Relaxed point defects in MgZnSi2As4 (I-4)

Each is one defect in a periodic cell, named by the atoms that it adds and removes. Nearby atoms may have rearranged, and its site needn't be the most stable one. Unless it was free, the lattice is the bulk crystal's, which may come from another functional.

Mg in place of one As atom (As23Mg7Si12Zn6, charge +2, atomic moments summing to 0.5 μB), loosely relaxed in r2SCAN:
48
Lattice="2.8709 -8.6127 -5.4465 2.8709 8.6127 -5.4465 8.6127 -2.8709 5.4465" pbc="T T T"
Zn 5.715 -2.918 -8.263
As 7.19 -1.382 -7.02
As 4.383 1.298 -6.891
As 4.371 -4.409 -6.848
Si 5.948 0.029 -5.663
Mg 2.878 -2.809 -5.454
Si 5.722 -5.709 -5.427
Mg 8.553 -2.827 -5.427
Mg 8.278 2.602 -5.236
As 4.466 4.366 -4.159
As 4.453 -7.139 -4.076
As 12.831 -4.353 -4.105
As 10.292 -1.466 -4.134
As 4.579 -1.33 -4.112
As 7.072 -4.373 -4.043
Mg 6.309 0.554 -3.101
Si 5.785 -8.623 -2.789
Zn 2.882 -5.711 -2.761
Zn 2.913 0.056 -2.802
Si 5.755 -2.926 -2.746
Si 11.546 -2.922 -2.739
Si 5.778 3.12 -2.677
Zn 8.558 -5.756 -2.636
Zn 9.077 -0.242 -2.512
As 1.517 -1.514 -1.486
As 4.298 1.685 -1.456
As 10.014 -9.863 -1.438
As 4.273 -4.202 -1.358
As 9.991 -4.135 -1.409
As 7.184 -1.512 -1.439
As 10.017 1.669 -1.423
As 7.28 4.32 -1.358
As 7.121 -7.304 -1.314
Si 2.874 -2.819 -0.075
Mg 11.49 -0.019 -0.05
Si 8.641 -8.573 -0.035
Si 8.608 -2.85 -0.01
Si 8.579 2.913 0.011
Mg 5.713 0.083 0.059
As 7.23 -4.307 1.296
As 4.2 -1.477 1.341
As 9.929 -7.189 1.375
As 9.888 -1.442 1.374
As 7.304 1.532 1.429
Si 8.637 -5.682 2.64
Zn 5.803 -2.821 2.661
Si 8.62 0.046 2.717
Mg 8.632 -2.839 5.381

Mg in place of one As atom (As23Mg7Si12Zn6, charge -2, atomic moments summing to 0.4 μB), relaxed in r2SCAN:
48
Lattice="2.8709 -8.6127 -5.4465 2.8709 8.6127 -5.4465 8.6127 -2.8709 5.4465" pbc="T T T"
Zn 5.675 -2.89 -8.23
As 7.113 -1.346 -6.984
As 4.286 1.292 -6.953
As 4.329 -4.424 -6.807
Si 5.985 0.274 -5.737
Si 5.743 5.714 -5.457
Si 5.717 -5.751 -5.411
Mg 2.923 -2.757 -5.386
Mg 8.517 -2.792 -5.389
Mg 2.895 2.803 -5.418
Mg 8.047 2.191 -4.895
As 12.76 -4.354 -4.078
As 10.215 -1.394 -4.075
As 4.654 -1.283 -4.106
As 4.389 4.407 -4.069
As 4.426 -7.143 -4.017
As 7.027 -4.371 -4
Mg 6.311 0.544 -3.177
Zn 8.821 0.247 -2.953
Si 5.776 -8.651 -2.753
Si 11.445 -2.893 -2.782
Zn 2.979 0.056 -2.77
Si 5.868 3.042 -2.838
Zn 2.871 -5.693 -2.68
Zn 8.528 -5.786 -2.637
Si 5.682 -2.973 -2.64
As 7.263 -1.583 -1.475
As 10.014 -9.894 -1.412
As 9.98 -4.181 -1.394
As 1.572 -1.53 -1.436
As 4.325 1.714 -1.428
As 7.083 -7.298 -1.261
As 10.08 1.615 -1.298
As 7.201 4.295 -1.308
As 4.318 -4.363 -1.146
Si 8.624 -8.596 -0.008
Si 8.527 -2.941 0.017
Mg 0.026 -0.007 -0.02
Mg 5.753 0.008 -0.028
Si 8.578 2.897 -0.008
As 7.193 -4.435 1.339
As 9.934 -7.167 1.399
As 4.215 -1.491 1.357
As 9.871 -1.527 1.402
As 7.29 1.493 1.422
Si 8.627 -5.7 2.737
Zn 5.774 -2.91 2.704
Si 8.619 0.011 2.717

Mg in place of one As atom (As23Mg7Si12Zn6, charge -4, atomic moments summing to 0.4 μB), loosely relaxed in r2SCAN:
48
Lattice="2.8709 -8.6127 -5.4465 2.8709 8.6127 -5.4465 8.6127 -2.8709 5.4465" pbc="T T T"
Mg 5.724 -0.016 -10.834
Zn 5.775 -2.975 -8.164
Si 8.628 -0.072 -8.188
Zn 5.676 2.931 -8.075
As 7.122 -1.329 -6.914
As 4.27 1.286 -6.886
As 4.319 -4.452 -6.765
Si 6.247 0.559 -5.852
Si 11.471 -0.006 -5.454
Si 5.632 -5.908 -5.389
Mg 8.505 -2.889 -5.4
Mg 2.896 -2.782 -5.378
Mg 2.934 2.869 -5.367
Mg 8.152 2.347 -5.032
As 10.19 -1.436 -4.067
As 6.925 -4.41 -4.023
As 12.79 -4.423 -4.008
As 4.519 -1.391 -3.985
As 4.543 4.365 -4.02
As 4.323 -7.161 -3.891
Mg 6.122 0.545 -3.262
Si 6.403 3.085 -3.231
Zn 8.675 0.248 -3.04
Si 11.471 -2.898 -2.761
Zn 8.524 -5.772 -2.691
Si 5.616 -2.966 -2.654
Si 11.452 2.917 -2.704
Zn 2.96 0.024 -2.593
As 7.211 -1.582 -1.464
As 10.03 -9.899 -1.388
As 9.969 -4.168 -1.396
As 1.473 -1.541 -1.375
As 4.279 1.786 -1.436
As 7.125 -7.315 -1.305
As 10.042 1.567 -1.331
As 7.242 4.26 -1.328
As 4.298 -4.304 -1.21
Mg 5.682 0.073 -0.091
Si 2.872 -2.87 0
Si 8.542 -2.888 0.012
Si 8.605 2.887 -0.006
As 7.218 -4.385 1.317
As 9.883 -7.167 1.396
As 4.252 -1.48 1.361
As 9.908 -1.516 1.419
As 7.29 1.473 1.401
Zn 5.786 -2.91 2.719
Si 8.63 0.009 2.728

Zn in place of one As atom (As23Mg6Si12Zn7, charge +1), loosely relaxed in r2SCAN:
48
Lattice="2.8709 -8.6127 -5.4465 2.8709 8.6127 -5.4465 8.6127 -2.8709 5.4465" pbc="T T T"
Zn 5.693 -2.991 -8.241
Si 8.611 -0.062 -8.213
Zn 5.694 2.832 -8.159
As 7.16 -1.46 -6.994
As 4.302 -4.423 -6.796
As 4.331 1.231 -6.844
Si 5.849 -0.128 -5.634
Si 5.675 -5.728 -5.394
Mg 8.541 -2.862 -5.371
Mg 2.861 -2.811 -5.387
Mg 8.595 2.819 -5.424
Si 5.724 5.719 -5.444
As 12.792 -4.381 -4.052
As 10.227 -1.442 -4.072
As 4.462 4.275 -4.083
As 4.411 -7.165 -4.027
As 7.006 -4.371 -4.002
As 4.513 -1.329 -4.028
Zn 6.576 1.217 -3.884
Zn 8.561 -5.76 -2.669
Si 5.726 -2.893 -2.708
Si 11.484 -2.937 -2.715
Zn 2.882 0.048 -2.708
Si 5.763 2.975 -2.557
Zn 8.861 -0.164 -2.548
As 10.005 -9.912 -1.388
As 7.167 -7.38 -1.364
As 4.232 -4.209 -1.369
As 9.965 -4.172 -1.372
As 1.501 -1.578 -1.413
As 7.176 -1.538 -1.393
As 9.986 1.625 -1.385
As 4.22 1.645 -1.34
As 7.235 4.281 -1.289
Si 8.624 -8.623 0
Si 8.593 -2.847 0.012
Mg 11.47 -0.055 -0.01
Mg 5.698 0.045 0.005
Si 8.567 2.891 0.039
Mg 11.482 5.721 -0.012
As 9.899 -7.219 1.408
As 7.278 -4.265 1.399
As 4.186 -1.505 1.364
As 9.88 -1.463 1.429
As 7.277 1.486 1.424
Si 8.619 -5.727 2.709
Zn 5.741 -2.853 2.733
Si 8.585 0.022 2.75

Zn in place of one As atom (As23Mg6Si12Zn7, charge +3), loosely relaxed in r2SCAN:
48
Lattice="2.8709 -8.6127 -5.4465 2.8709 8.6127 -5.4465 8.6127 -2.8709 5.4465" pbc="T T T"
Zn 5.684 -2.924 -8.219
As 7.241 -1.418 -6.971
As 4.42 1.287 -6.887
As 4.36 -4.438 -6.838
Si 5.773 -0.198 -5.66
Si 5.708 -5.715 -5.398
Mg 8.603 -2.882 -5.379
Mg 8.549 2.792 -5.328
As 4.443 -7.159 -4.064
As 12.816 -4.353 -4.083
As 10.272 -1.444 -4.097
As 4.469 4.337 -4.14
As 7.055 -4.381 -4.025
As 4.523 -1.349 -4.04
Zn 6.55 1.002 -3.646
Si 5.785 -8.61 -2.766
Zn 2.905 -5.713 -2.758
Zn 2.839 0.052 -2.783
Zn 8.592 -5.757 -2.654
Si 5.762 -2.92 -2.715
Si 11.522 -2.921 -2.711
Zn 8.899 -0.158 -2.6
Si 5.67 3.095 -2.57
As 10.021 -9.882 -1.412
As 4.271 -4.205 -1.355
As 9.991 -4.139 -1.39
As 1.512 -1.538 -1.448
As 7.186 -1.507 -1.449
As 4.238 1.632 -1.443
As 10.002 1.643 -1.445
As 7.29 4.249 -1.378
As 7.178 -7.326 -1.332
Mg 11.478 -0.027 -0.069
Si 8.651 -8.598 -0.007
Mg 11.465 -5.709 -0.002
Si 2.887 -2.821 -0.038
Si 8.61 -2.819 -0.03
Mg 5.724 0.067 -0.019
Si 8.597 2.874 0.033
As 9.925 -7.209 1.401
As 7.293 -4.234 1.365
As 4.206 -1.458 1.353
As 9.895 -1.438 1.364
As 7.287 1.507 1.416
Si 8.643 -5.693 2.673
Zn 5.774 -2.795 2.692
Si 8.603 0.025 2.711
Mg 8.624 -2.865 5.399

Zn in place of one As atom (As23Mg6Si12Zn7, charge -1), relaxed in r2SCAN:
48
Lattice="2.8709 -8.6127 -5.4465 2.8709 8.6127 -5.4465 8.6127 -2.8709 5.4465" pbc="T T T"
Zn 5.699 -2.881 -8.247
Si 8.618 -0.034 -8.191
Zn 5.728 2.873 -8.1
As 7.114 -1.365 -6.945
As 4.293 1.227 -6.89
As 4.325 -4.415 -6.843
Si 5.782 -0.001 -5.578
Mg 2.915 2.842 -5.459
Si 5.684 -5.729 -5.414
Mg 2.876 -2.82 -5.425
Mg 8.563 -2.824 -5.42
Si 5.767 5.706 -5.43
Mg 8.652 2.546 -5.131
As 12.757 -4.347 -4.095
As 10.201 -1.372 -4.089
As 4.416 4.373 -4.064
As 4.418 -7.135 -4.012
As 7.017 -4.353 -4.036
As 4.502 -1.389 -4.024
Zn 6.732 1.206 -3.868
Zn 8.759 0.279 -2.98
Si 11.452 -2.88 -2.793
Zn 8.599 -5.749 -2.73
Si 5.749 -2.907 -2.667
Zn 2.93 0.037 -2.726
Si 5.704 2.922 -2.695
Zn 8.609 5.735 -2.712
As 7.287 -1.493 -1.519
As 10.05 -9.92 -1.415
As 7.229 -7.343 -1.394
As 9.992 -4.163 -1.415
As 1.569 -1.571 -1.412
As 4.223 1.643 -1.351
As 10.078 1.62 -1.357
As 7.187 4.232 -1.352
As 4.336 -4.294 -1.236
Mg 5.752 0.006 -0.079
Si 8.662 -8.63 -0.02
Si 8.596 -2.831 -0.048
Mg 0.042 -0.026 -0.014
Si 8.598 2.891 -0.035
As 9.935 -7.207 1.41
As 7.32 -4.264 1.386
As 4.207 -1.473 1.365
As 9.922 -1.478 1.386
As 7.31 1.477 1.365
Si 8.657 -5.703 2.732
Si 8.624 0.01 2.697

Zn in place of one As atom (As23Mg6Si12Zn7, charge -3), loosely relaxed in r2SCAN:
48
Lattice="2.8709 -8.6127 -5.4465 2.8709 8.6127 -5.4465 8.6127 -2.8709 5.4465" pbc="T T T"
Mg 5.734 -0.018 -10.874
Zn 5.738 -2.94 -8.201
Si 8.581 -0.037 -8.146
Zn 5.682 2.858 -8.004
As 7.084 -1.377 -6.881
As 4.287 -4.444 -6.83
As 4.285 1.197 -6.807
Si 5.753 -0.037 -5.452
Si 5.629 -5.832 -5.431
Mg 8.543 -2.896 -5.418
Si 11.447 -0.009 -5.426
Mg 2.931 2.831 -5.366
Mg 8.419 2.694 -5.047
As 6.941 -4.386 -4.061
As 4.379 -1.46 -4.082
As 10.18 -1.449 -4.056
As 12.775 -4.393 -4.046
As 4.491 4.376 -4.046
As 4.331 -7.15 -3.935
Zn 6.882 1.085 -3.832
Zn 8.751 0.162 -2.87
Si 6.007 2.927 -2.923
Zn 8.505 -5.774 -2.727
Si 5.69 -2.899 -2.714
Si 11.458 -2.918 -2.749
Zn 2.968 0.071 -2.706
Si 11.497 2.892 -2.646
As 7.257 -1.561 -1.481
As 10.011 -9.881 -1.382
As 9.947 -4.205 -1.421
As 1.544 -1.537 -1.386
As 4.261 1.763 -1.449
As 7.241 4.234 -1.358
As 7.12 -7.294 -1.308
As 4.316 -4.241 -1.262
As 10.076 1.568 -1.287
Mg 5.723 0.078 -0.205
Mg 11.399 -5.778 0.009
Si 2.895 -2.861 0.021
Si 8.543 -2.906 -0.016
Si 8.595 2.871 -0.007
As 7.32 -4.307 1.425
As 9.878 -1.513 1.386
As 4.223 -1.415 1.371
As 7.266 1.462 1.373
As 9.878 -7.247 1.468
Zn 5.755 -2.855 2.739
Si 8.599 0.002 2.689

Zn in place of one As atom (As23Mg6Si12Zn7, charge +2, atomic moments summing to 0.5 μB), loosely relaxed in r2SCAN:
48
Lattice="2.8709 -8.6127 -5.4465 2.8709 8.6127 -5.4465 8.6127 -2.8709 5.4465" pbc="T T T"
Zn 5.702 -2.961 -8.25
As 7.208 -1.439 -6.999
As 4.392 1.264 -6.867
As 4.336 -4.419 -6.83
Si 5.828 -0.162 -5.643
Si 5.695 -5.712 -5.41
Mg 8.584 -2.862 -5.386
Mg 8.573 2.806 -5.368
As 4.434 -7.15 -4.053
As 12.82 -4.362 -4.081
As 10.265 -1.438 -4.093
As 4.484 4.305 -4.127
As 7.039 -4.369 -4.029
As 4.519 -1.335 -4.044
Zn 6.601 1.084 -3.748
Si 5.77 -8.631 -2.773
Zn 2.871 0.058 -2.751
Zn 8.583 -5.751 -2.677
Zn 2.876 -5.738 -2.737
Si 5.75 -2.901 -2.726
Si 11.523 -2.923 -2.722
Zn 8.886 -0.149 -2.598
Si 5.731 3.027 -2.582
As 10.024 -9.883 -1.411
As 7.181 -7.341 -1.353
As 4.265 -4.2 -1.366
As 9.985 -4.142 -1.397
As 1.516 -1.55 -1.438
As 7.185 -1.51 -1.441
As 4.234 1.648 -1.396
As 10 1.644 -1.432
As 7.271 4.269 -1.346
Mg 11.483 -0.031 -0.055
Si 8.649 -8.6 -0.011
Mg 11.471 -5.687 0.015
Si 2.884 -2.846 -0.026
Si 8.612 -2.818 -0.022
Mg 5.716 0.064 -0.019
Si 8.591 2.891 0.026
As 9.925 -7.206 1.399
As 7.293 -4.235 1.371
As 4.206 -1.47 1.355
As 9.9 -1.441 1.385
As 7.288 1.503 1.406
Si 8.641 -5.698 2.679
Zn 5.767 -2.811 2.707
Si 8.603 0.034 2.715
Mg 8.628 -2.865 5.405

Zn in place of one As atom (As23Mg6Si12Zn7, charge -2, atomic moments summing to 0.4 μB), loosely relaxed in r2SCAN:
48
Lattice="2.8709 -8.6127 -5.4465 2.8709 8.6127 -5.4465 8.6127 -2.8709 5.4465" pbc="T T T"
Zn 5.716 -2.865 -8.226
Si 8.621 -0.031 -8.184
Zn 5.733 2.865 -8.077
As 4.315 -4.42 -6.855
As 7.11 -1.34 -6.911
As 4.312 1.223 -6.857
Si 5.787 0.008 -5.495
Si 5.672 -5.741 -5.426
Mg 8.56 -2.826 -5.414
Mg 2.934 2.842 -5.427
Si 5.779 5.708 -5.423
Mg 8.589 2.591 -5.135
As 12.764 -4.349 -4.081
As 4.44 -1.425 -4.08
As 10.198 -1.38 -4.076
As 4.406 -7.143 -4.01
As 6.997 -4.35 -4.049
As 4.43 4.39 -4.042
Zn 6.804 1.237 -3.866
Zn 8.742 0.267 -2.963
Zn 8.584 -5.753 -2.754
Si 11.462 -2.873 -2.778
Si 5.726 -2.881 -2.694
Zn 2.947 0.036 -2.742
Si 5.77 2.925 -2.738
Zn 8.621 5.73 -2.723
As 7.298 -1.51 -1.524
As 10.049 -9.913 -1.414
As 7.219 -7.323 -1.387
As 9.982 -4.171 -1.435
As 1.579 -1.573 -1.406
As 4.234 1.683 -1.386
As 4.348 -4.273 -1.256
As 10.079 1.597 -1.335
As 7.199 4.24 -1.344
Mg 5.758 0.025 -0.141
Si 8.644 -8.631 -0.017
Mg 11.44 -5.728 0.001
Si 8.574 -2.865 -0.044
Mg 0.039 -0.032 -0.017
Si 8.608 2.891 -0.033
As 9.924 -7.23 1.426
As 7.333 -4.29 1.397
As 4.227 -1.453 1.358
As 9.914 -1.495 1.375
As 7.308 1.474 1.35
Si 8.622 0.005 2.678
Si 8.655 -5.72 2.755

Zn in place of one Si atom (As24Mg6Si11Zn7, charge -2), relaxed in r2SCAN:
48
Lattice="2.8709 -8.6127 -5.4465 2.8709 8.6127 -5.4465 8.6127 -2.8709 5.4465" pbc="T T T"
Mg 5.742 -0.007 -10.881
Zn 5.795 -2.898 -8.212
Si 8.616 -0.028 -8.167
Zn 5.718 2.872 -8.105
As 4.362 -4.448 -6.838
As 7.165 -1.353 -6.842
As 4.363 1.259 -6.787
Mg 2.885 2.92 -5.465
Si 5.711 -5.817 -5.445
Mg 8.667 -2.907 -5.429
Si 5.822 -0.035 -5.434
Mg 8.582 2.823 -5.441
Si 5.67 5.764 -5.446
As 7.007 -4.366 -4.066
As 4.448 -1.396 -4.06
As 7.062 1.34 -4.071
As 4.426 4.377 -4.105
As 4.402 -7.141 -3.988
As 12.814 -4.361 -4.003
As 10.222 -1.395 -4.03
Zn 8.616 -5.754 -2.77
Zn 8.6 -0.002 -2.784
Si 5.722 -2.887 -2.73
Si 11.517 -2.875 -2.715
Zn 2.876 0.033 -2.711
Zn 5.745 2.874 -2.723
Si 11.459 2.877 -2.731
Zn 8.601 5.725 -2.67
As 10.031 -9.897 -1.407
As 7.24 -7.324 -1.407
As 9.995 -4.165 -1.412
As 4.245 -4.146 -1.361
As 7.21 -1.572 -1.409
As 1.464 -1.543 -1.446
As 4.206 1.559 -1.372
As 9.982 1.576 -1.418
As 7.269 4.187 -1.361
Si 8.632 -8.615 -0.002
Mg 11.487 -5.739 -0.012
Si 8.599 -2.862 -0.014
Mg 5.691 0.021 -0.023
Si 8.636 2.931 -0.013
As 9.916 -7.211 1.408
As 7.299 -4.261 1.373
As 4.168 -1.49 1.395
As 9.911 -1.459 1.369
As 7.335 1.485 1.352
Si 8.624 0.023 2.705

Zn in place of one Si atom (As24Mg6Si11Zn7, charge -1, atomic moments summing to 0.6 μB), relaxed in r2SCAN:
48
Lattice="2.8709 -8.6127 -5.4465 2.8709 8.6127 -5.4465 8.6127 -2.8709 5.4465" pbc="T T T"
Mg 5.744 -0.003 -10.873
Zn 5.798 -2.911 -8.185
Si 8.611 -0.025 -8.158
Zn 5.712 2.875 -8.113
As 4.367 -4.451 -6.834
As 7.174 -1.359 -6.831
As 4.365 1.26 -6.799
Mg 8.596 2.845 -5.467
Si 5.694 5.764 -5.459
Si 5.702 -5.811 -5.416
Mg 8.669 -2.93 -5.435
Si 5.808 -0.038 -5.441
As 7.015 -4.371 -4.06
As 4.449 -1.392 -4.059
As 7.063 1.365 -4.1
As 4.417 4.363 -4.137
As 4.398 -7.143 -3.978
As 12.826 -4.361 -3.992
As 10.22 -1.409 -4.041
Zn 8.615 -5.754 -2.758
Zn 8.595 -0.008 -2.776
Si 5.729 -2.88 -2.736
Si 11.513 -2.881 -2.705
Zn 2.868 0.016 -2.715
Zn 5.744 2.865 -2.671
Si 11.462 2.88 -2.732
As 10.034 -9.896 -1.395
As 7.244 -7.327 -1.407
As 9.997 -4.169 -1.409
As 4.248 -4.145 -1.384
As 7.209 -1.563 -1.413
As 1.454 -1.542 -1.438
As 4.172 1.567 -1.382
As 9.962 1.591 -1.423
As 7.312 4.192 -1.395
Si 8.627 -8.614 0.001
Mg 11.484 -5.737 -0.005
Si 8.602 -2.863 -0.016
Mg 5.694 0.026 -0.033
Mg 11.477 0.01 -0.036
Si 8.638 2.93 0.022
As 9.91 -7.213 1.41
As 7.3 -4.256 1.366
As 4.164 -1.48 1.392
As 9.902 -1.46 1.375
As 7.328 1.484 1.358
Si 8.62 0.022 2.718
Zn 5.763 -2.857 2.755

Si in place of one Mg atom (As24Mg5Si13Zn6, charge +2), loosely relaxed in r2SCAN:
48
Lattice="2.8709 -8.6127 -5.4465 2.8709 8.6127 -5.4465 8.6127 -2.8709 5.4465" pbc="T T T"
Si 8.595 -0.083 -8.155
Zn 5.672 2.88 -8.163
Zn 5.804 -2.863 -8.148
As 4.354 -4.444 -6.865
As 7.135 -1.33 -6.778
As 4.359 1.302 -6.824
Si 5.716 -5.77 -5.504
Mg 2.887 2.897 -5.46
Mg 8.568 -2.957 -5.376
Si 5.73 -0.001 -5.429
Si 11.469 -0.027 -5.397
Si 5.724 5.764 -5.385
As 4.333 -7.213 -4.103
As 12.891 -4.281 -4.098
As 4.417 -1.4 -4.052
As 7.046 1.401 -4.068
As 6.949 -4.439 -3.993
As 10.16 -1.41 -4.044
As 4.44 4.351 -4.032
Si 11.417 2.897 -2.755
Zn 8.631 -5.748 -2.731
Si 5.701 -2.869 -2.725
Si 11.505 -2.816 -2.729
Zn 2.891 0.047 -2.743
Zn 8.579 0 -2.736
Si 5.757 2.865 -2.735
Zn 8.622 5.672 -2.735
As 7.256 -7.361 -1.437
As 10.038 -4.179 -1.441
As 4.184 -4.125 -1.412
As 7.211 -1.585 -1.415
As 1.411 -1.467 -1.352
As 4.283 1.566 -1.396
As 10.012 1.561 -1.43
As 7.214 4.165 -1.38
As 10.083 -10.002 -1.345
Mg 5.725 -5.747 -0.067
Si 8.638 -2.863 -0.052
Si 8.662 2.876 -0.06
Mg 11.483 -5.748 -0.021
Mg 5.792 0.029 0.007
Si 11.482 5.734 -0.002
As 7.31 -4.255 1.322
As 9.903 -7.19 1.397
As 4.206 -1.471 1.413
As 9.943 -1.486 1.354
As 7.381 1.515 1.413
Si 8.686 -0.021 2.69

Si in place of one Mg atom (As24Mg5Si13Zn6, charge +1, atomic moments summing to 0.4 μB), relaxed in r2SCAN:
48
Lattice="2.8709 -8.6127 -5.4465 2.8709 8.6127 -5.4465 8.6127 -2.8709 5.4465" pbc="T T T"
Zn 5.82 -2.85 -8.185
Si 8.566 -0.057 -8.196
Zn 5.67 2.855 -8.196
As 4.361 -4.432 -6.892
As 7.132 -1.312 -6.794
As 4.348 1.306 -6.817
Si 5.69 -5.785 -5.517
Mg 8.589 -2.929 -5.409
Si 5.722 -0.006 -5.425
Si 11.403 0.075 -5.437
Mg 2.876 2.887 -5.423
Mg 8.61 2.866 -5.422
Si 5.822 5.682 -5.418
As 4.289 -7.241 -4.153
As 6.963 -4.426 -4.062
As 12.907 -4.255 -4.115
As 10.16 -1.378 -4.061
As 4.412 -1.416 -4.048
As 7.033 1.381 -4.034
As 4.478 4.338 -4.038
Zn 8.606 -5.74 -2.751
Si 11.511 -2.804 -2.759
Si 5.72 -2.902 -2.738
Zn 2.871 0.002 -2.718
Zn 8.587 -0.013 -2.712
Si 5.753 2.857 -2.712
As 7.158 -7.282 -1.457
As 10.029 -4.166 -1.462
As 4.27 -4.23 -1.426
As 7.206 -1.604 -1.403
As 4.271 1.55 -1.393
As 10.022 1.566 -1.41
As 7.235 4.167 -1.385
As 10.013 -9.892 -1.283
As 1.507 -1.56 -1.279
Mg 11.475 -5.746 -0.041
Si 8.634 -2.878 -0.031
Mg 5.78 0.014 0.013
Si 8.668 2.885 -0.04
As 9.887 -7.172 1.398
As 7.332 -4.248 1.393
As 4.211 -1.486 1.422
As 9.922 -1.492 1.392
As 7.371 1.512 1.408
Si 8.604 -5.706 2.745
Si 8.64 -0.015 2.717
Zn 5.784 -2.878 2.759
Si 8.597 -2.896 5.312

Si in place of one Zn atom (As24Mg6Si13Zn5, charge +2), relaxed in r2SCAN:
48
Lattice="2.8709 -8.6127 -5.4465 2.8709 8.6127 -5.4465 8.6127 -2.8709 5.4465" pbc="T T T"
Zn 5.738 -2.851 -8.168
Si 5.749 2.866 -8.164
Si 8.625 -0.012 -8.113
As 4.34 -4.435 -6.873
As 7.132 -1.296 -6.823
As 4.374 1.353 -6.845
Si 5.726 -5.689 -5.468
Mg 2.908 -2.842 -5.496
Si 11.505 -0.07 -5.474
Mg 8.62 -2.882 -5.446
Si 5.792 0.02 -5.426
Mg 8.632 2.812 -5.415
Si 5.682 5.727 -5.419
As 12.793 -4.351 -4.061
As 4.427 -1.362 -4.072
As 10.175 -1.379 -4.053
As 4.399 -7.113 -4.04
As 7.037 -4.357 -4.048
As 7.029 1.409 -4.002
As 4.421 4.342 -4.015
Si 5.737 -2.867 -2.788
Si 11.489 -2.862 -2.791
Zn 8.659 -5.731 -2.743
Zn 2.866 0.017 -2.729
Zn 8.582 -0.016 -2.704
Si 5.716 2.875 -2.687
Si 11.485 2.855 -2.687
Zn 8.614 5.712 -2.744
As 10.023 -9.935 -1.441
As 7.271 -7.305 -1.391
As 4.24 -4.214 -1.397
As 10.035 -4.132 -1.407
As 1.499 -1.584 -1.404
As 7.174 -1.609 -1.38
As 4.228 1.564 -1.369
As 9.993 1.562 -1.395
As 7.223 4.169 -1.397
Si 8.615 -2.88 -0.015
Mg 5.731 0.006 0.006
Mg 11.451 0.037 0.038
Si 8.609 2.873 -0.009
Mg 11.457 5.713 -0.04
As 9.978 -7.257 1.393
As 7.349 -4.306 1.372
As 4.149 -1.473 1.388
As 9.907 -1.495 1.386
As 7.321 1.475 1.377
Si 8.618 -0.001 2.689

Mg in place of one Si atom (As48Mg13Si23Zn12, charge -2), relaxed in r2SCAN:
96
Lattice="-8.6127 -8.6127 -5.4465 8.6127 -8.6127 -5.4465 5.7418 -5.7418 10.8931" pbc="T T T"
As 1.555 -15.742 -9.481
Zn -0.006 -14.339 -8.137
As 1.391 -18.593 -6.91
As -4.361 -12.767 -6.88
As 1.366 -12.76 -6.803
Si 0.085 -17.282 -5.456
Mg 2.846 -14.413 -5.453
Mg -2.852 -14.309 -5.464
Si -0.089 -11.442 -5.456
Mg -2.88 -8.632 -5.453
Si 5.713 -11.503 -5.421
Mg 2.864 -8.617 -5.385
Mg 8.606 -8.621 -5.437
As 1.373 -15.959 -4.118
As -1.372 -12.775 -4.123
As -4.472 -10.093 -4.062
As 4.468 -18.654 -4.041
As 4.417 -12.901 -4.045
As 1.278 -10.11 -4.047
As 7.026 -10.103 -4.049
As -1.306 -7.16 -4.044
As 4.466 -7.131 -4.033
Zn 2.887 -17.25 -2.76
Zn -2.877 -11.48 -2.759
Zn 8.612 -11.532 -2.767
Mg -0.004 -14.366 -2.715
Si 5.728 -14.367 -2.711
Zn 2.882 -11.475 -2.672
Si -5.754 -8.628 -2.735
Si -0.002 -8.641 -2.716
Si 5.775 -8.592 -2.696
Zn -2.873 -5.755 -2.73
Zn 2.853 -5.753 -2.719
As 4.26 -21.383 -1.375
As 4.256 -15.646 -1.381
As 7.217 -13.064 -1.396
As -1.466 -9.939 -1.376
As 4.287 -9.88 -1.393
As -4.252 -7.341 -1.417
As 1.475 -7.342 -1.388
As 7.262 -7.334 -1.359
As -1.5 -4.18 -1.371
As 1.587 -12.984 -1.321
Si 2.865 -20.076 0.013
Mg 5.737 -17.224 -0.005
Si 2.917 -14.266 0.017
Si 8.625 -14.344 0.011
Mg 0.044 -11.516 0.025
Mg 5.751 -11.466 0.005
Si -2.866 -8.639 -0.001
Si 2.881 -8.611 0.025
Mg -0.012 -5.772 -0.006
Si 2.863 -2.88 -0.017
As 4.165 -18.691 1.409
As 1.594 -15.718 1.352
As 7.323 -15.747 1.392
As -1.592 -13.01 1.379
As 9.914 -12.951 1.418
As 4.225 -12.936 1.445
As 1.576 -9.991 1.433
As 7.328 -10.003 1.399
As -1.589 -7.23 1.401
As 4.196 -7.216 1.392
As 1.582 -4.302 1.362
Si 2.861 -17.185 2.703
Si 8.587 -17.236 2.743
Zn -0.001 -14.379 2.699
Zn 5.789 -14.318 2.732
Si -2.85 -11.52 2.716
Si 2.869 -11.495 2.742
Si 8.616 -11.465 2.739
Zn -0.004 -8.601 2.741
Si 2.889 -5.745 2.722
Zn 11.438 -14.352 2.798
Zn 5.731 -8.631 2.776
As 4.355 -15.869 3.986
As 10.05 -15.948 4.091
As 1.376 -12.794 4.052
As 7.169 -12.767 4.091
As -1.395 -10.201 4.054
As 4.33 -10.217 4.075
As 10.086 -10.164 4.073
As 7.008 -7.117 4.141
As 1.401 -7.029 4.058
As 4.353 -4.461 4.059
Mg 2.877 -2.878 5.436
Si -0.01 -11.497 5.456
Si 5.734 -11.497 5.47
Mg 2.868 -8.618 5.462
Mg 8.561 -8.593 5.464
Si 5.682 -5.828 5.478
As 1.28 -10.095 6.851
As 7.018 -10.107 6.872
As 4.364 -7.134 6.927
Si 5.706 -8.625 8.186
As 7.201 -7.327 9.492
